Relaxed structures: Im-3m W(110) on P6/mmm LaZn5(0001)

10 cells of W(110) on 3 of LaZn5(0001), with [1-13] along [11-20]; the film is strained by +4.9% and +2.8% in the plane and −2.8% along its normal. The learned potential PET-MAD placed the film on the substrate, for up to three pairs of terminations. DFT then relaxed up to 6 Å on each side of the interface, with the rest of the substrate held and the rest of the film rigid, and the same atoms of each slab alone.

The interface (La9W60Zn45), relaxed in r2SCAN+rVV10:
114
Lattice="5.4098 0 0 -2.7049 14.0551 0 0 0 38.4" pbc="T T F"
La 0.001 0.002 7.561
Zn 2.709 1.568 7.554
Zn 0 3.121 7.551
La 2.705 4.687 7.561
Zn 0.004 6.253 7.554
Zn 2.705 7.806 7.551
La 0.001 9.372 7.561
Zn 2.709 10.938 7.554
Zn 0 12.491 7.551
Zn 2.696 0 9.64
Zn 1.349 2.341 9.641
Zn 4.058 2.342 9.645
Zn -0.009 4.685 9.64
Zn 1.353 7.027 9.645
Zn 4.053 7.026 9.641
Zn 2.696 9.37 9.64
Zn -1.352 11.712 9.645
Zn 1.349 11.711 9.641
La 0 0.002 11.747
Zn 2.702 1.559 11.737
Zn 0.001 3.123 11.737
La 2.705 4.687 11.747
Zn -0.003 6.244 11.737
Zn 2.706 7.808 11.737
La 0 9.372 11.747
Zn 2.702 10.929 11.737
Zn 0.001 12.493 11.737
Zn 4.07 2.349 13.818
Zn -0.026 4.683 13.836
Zn 1.313 7.02 13.846
Zn 2.661 9.364 13.845
Zn 1.366 11.72 13.83
Zn 0.024 14.051 13.827
Zn 1.359 2.33 13.857
Zn 3.999 7.022 13.854
Zn -1.364 11.721 13.851
La -0.075 9.398 15.796
Zn 2.853 1.534 15.904
La 2.611 4.641 15.887
Zn -0.115 6.263 15.94
Zn 0.052 12.498 15.923
La -2.6 14.05 15.909
Zn -0.048 3.135 15.95
Zn 2.607 7.798 16.006
Zn 2.641 10.924 15.989
Zn 2.954 0.004 17.98
Zn 1.564 2.158 17.956
Zn 1.068 11.5 18.021
Zn -1.496 11.843 18.044
Zn 4.359 2.338 18.08
Zn -0.178 4.846 18.08
Zn 0.534 7.425 18.101
Zn 3.04 9.367 18.072
Zn 2.913 6.527 18.204
W 0.13 0.126 19.981
W 3.581 4.314 20.108
W -0.582 9.966 20.064
W 3.064 1.534 20.198
W 0.613 2.975 20.202
W 1.25 5.733 20.188
W -1.12 7.198 20.241
W 1.791 8.532 20.205
W 2.393 11.335 20.22
W -0.128 12.733 20.201
W 1.599 0.809 22.274
W 4.583 2.217 22.292
W 2.154 3.631 22.306
W -0.283 5.035 22.309
W 2.732 6.441 22.321
W 0.3 7.857 22.322
W 3.287 9.259 22.314
W 0.844 10.656 22.306
W -1.596 12.065 22.299
W 1.38 13.478 22.27
W 0.143 0.115 24.457
W 3.107 1.515 24.466
W 0.679 2.923 24.47
W 3.656 4.323 24.469
W 1.223 5.739 24.472
W -1.202 7.145 24.484
W 1.785 8.555 24.481
W -0.654 9.965 24.467
W 2.314 11.368 24.473
W -0.115 12.775 24.468
W 1.634 0.819 26.643
W 4.61 2.225 26.643
W 2.175 3.63 26.643
W -0.259 5.036 26.643
W 2.716 6.441 26.643
W 0.282 7.847 26.643
W 3.257 9.252 26.643
W 0.823 10.658 26.643
W -1.612 12.063 26.643
W 1.364 13.469 26.643
W 0.15 0.116 28.82
W 3.126 1.521 28.82
W 0.691 2.927 28.82
W 3.667 4.332 28.82
W 1.232 5.738 28.82
W -1.202 7.143 28.82
W 1.773 8.549 28.82
W -0.661 9.954 28.82
W 2.314 11.36 28.82
W -0.12 12.765 28.82
W 1.643 0.816 30.895
W 4.618 2.222 30.895
W 2.184 3.627 30.895
W -0.251 5.033 30.895
W 2.725 6.438 30.895
W 0.29 7.844 30.895
W 3.266 9.249 30.895
W 0.831 10.655 30.895
W -1.603 12.06 30.895
W 1.372 13.466 30.895

The strained slab of Im-3m W(110) alone (W60), relaxed in r2SCAN+rVV10:
60
Lattice="5.4098 0 0 -2.7049 14.0551 0 0 0 24" pbc="T T F"
W 0.124 0.112 6.66
W 3.099 1.517 6.66
W 0.665 2.923 6.66
W 3.64 4.328 6.66
W 1.206 5.734 6.66
W -1.228 7.139 6.66
W 1.747 8.545 6.66
W -0.687 9.95 6.66
W 2.288 11.356 6.66
W -0.146 12.761 6.66
W 1.612 0.813 8.73
W 4.587 2.219 8.73
W 2.153 3.624 8.73
W -0.282 5.03 8.73
W 2.694 6.435 8.73
W 0.259 7.841 8.73
W 3.235 9.246 8.73
W 0.8 10.652 8.73
W -1.634 12.057 8.73
W 1.341 13.463 8.73
W 0.123 0.111 10.916
W 3.099 1.516 10.916
W 0.664 2.922 10.916
W 3.64 4.327 10.916
W 1.205 5.733 10.916
W -1.229 7.138 10.916
W 1.746 8.544 10.916
W -0.688 9.949 10.916
W 2.287 11.355 10.916
W -0.147 12.76 10.916
W 1.61 0.814 13.086
W 4.586 2.219 13.086
W 2.151 3.625 13.086
W -0.283 5.03 13.086
W 2.692 6.436 13.086
W 0.258 7.841 13.086
W 3.233 9.247 13.086
W 0.799 10.652 13.086
W -1.636 12.058 13.086
W 1.34 13.463 13.086
W 0.126 0.11 15.264
W 3.102 1.516 15.264
W 0.667 2.921 15.264
W 3.643 4.327 15.264
W 1.208 5.732 15.264
W -1.226 7.138 15.264
W 1.749 8.543 15.264
W -0.685 9.949 15.264
W 2.29 11.354 15.264
W -0.144 12.76 15.264
W 1.619 0.81 17.339
W 4.594 2.216 17.339
W 2.16 3.622 17.339
W -0.275 5.027 17.339
W 2.701 6.433 17.339
W 0.266 7.838 17.339
W 3.242 9.244 17.339
W 0.807 10.649 17.339
W -1.627 12.055 17.339
W 1.348 13.46 17.339

The interface (La9W60Zn45), relaxed in r2SCAN+rVV10:
114
Lattice="5.4098 0 0 -2.7049 14.0551 0 0 0 38.4" pbc="T T F"
Zn 1.353 2.348 7.41
Zn 4.053 2.34 7.411
Zn 0 4.683 7.411
Zn -1.352 7.034 7.41
Zn 1.348 7.025 7.411
Zn 2.705 9.368 7.411
Zn -1.357 11.71 7.411
Zn 1.353 11.719 7.41
Zn 0 14.053 7.411
La 0.001 0.001 9.501
La 2.706 4.686 9.501
La 0.001 9.371 9.501
Zn 2.703 1.562 9.576
Zn 0.001 3.123 9.575
Zn -0.002 6.247 9.576
Zn 2.706 7.808 9.575
Zn 2.703 10.933 9.576
Zn 0.001 12.493 9.575
Zn 2.705 0 11.622
Zn 1.353 2.344 11.623
Zn 4.059 2.341 11.623
Zn 0 4.685 11.622
Zn -1.352 7.029 11.623
Zn 1.354 7.026 11.623
Zn 2.705 9.37 11.622
Zn -1.351 11.711 11.623
Zn 1.353 11.714 11.623
Zn 2.752 1.559 13.727
Zn 0.039 3.105 13.72
La 2.743 4.681 13.702
Zn 0.026 6.256 13.712
Zn 2.65 7.812 13.719
La -0.068 9.376 13.687
Zn 2.643 10.935 13.739
Zn 0.041 12.493 13.742
La -2.653 14.047 13.69
Zn 2.826 0.009 15.834
Zn 1.455 2.338 15.83
Zn 4.158 2.337 15.828
Zn 0.097 4.673 15.794
Zn 1.321 7.027 15.809
Zn 4.014 7.02 15.798
Zn 2.539 9.363 15.828
Zn -1.375 11.701 15.849
Zn 1.326 11.711 15.867
La 0.155 0.001 17.584
La 2.857 4.674 17.626
La -0.24 9.351 17.6
Zn 0.093 6.197 18.003
Zn 2.956 1.576 18.119
Zn 0.223 3.138 18.07
Zn 2.388 7.805 18.105
Zn 2.531 10.963 18.159
Zn 0.059 12.438 18.158
W 1.793 0.469 20.282
W 4.722 1.906 20.297
W 2.261 3.272 20.298
W -0.1 4.732 20.265
W 2.931 6.168 20.308
W 0.459 7.566 20.302
W 3.398 8.989 20.28
W 0.972 10.369 20.302
W -1.45 11.756 20.303
W 1.532 13.158 20.296
W 3.261 1.202 22.422
W 0.836 2.617 22.412
W 3.815 4.026 22.424
W 1.387 5.425 22.416
W -1.046 6.841 22.41
W 1.94 8.255 22.421
W -0.505 9.654 22.432
W 2.461 11.052 22.434
W 0.045 12.465 22.433
W -2.405 13.861 22.428
W 1.787 0.514 24.594
W 4.762 1.917 24.596
W 2.331 3.321 24.587
W -0.102 4.728 24.583
W 2.874 6.134 24.588
W 0.445 7.536 24.594
W 3.419 8.943 24.594
W 0.981 10.348 24.596
W -1.453 11.757 24.598
W 1.522 13.163 24.597
W 3.28 1.214 26.763
W 0.845 2.619 26.763
W 3.821 4.025 26.763
W 1.387 5.43 26.763
W -1.048 6.836 26.763
W 1.927 8.241 26.763
W -0.507 9.647 26.763
W 2.469 11.052 26.763
W 0.034 12.458 26.763
W -2.4 13.863 26.763
W 1.796 0.51 28.941
W 4.771 1.916 28.941
W 2.337 3.321 28.941
W -0.097 4.727 28.941
W 2.878 6.132 28.941
W 0.444 7.538 28.941
W 3.419 8.943 28.941
W 0.984 10.349 28.941
W -1.45 11.754 28.941
W 1.525 13.16 28.941
W 3.289 1.211 31.016
W 0.854 2.616 31.016
W 3.83 4.022 31.016
W 1.395 5.427 31.016
W -1.039 6.833 31.016
W 1.936 8.238 31.016
W -0.498 9.644 31.016
W 2.477 11.049 31.016
W 0.043 12.455 31.016
W -2.392 13.86 31.016
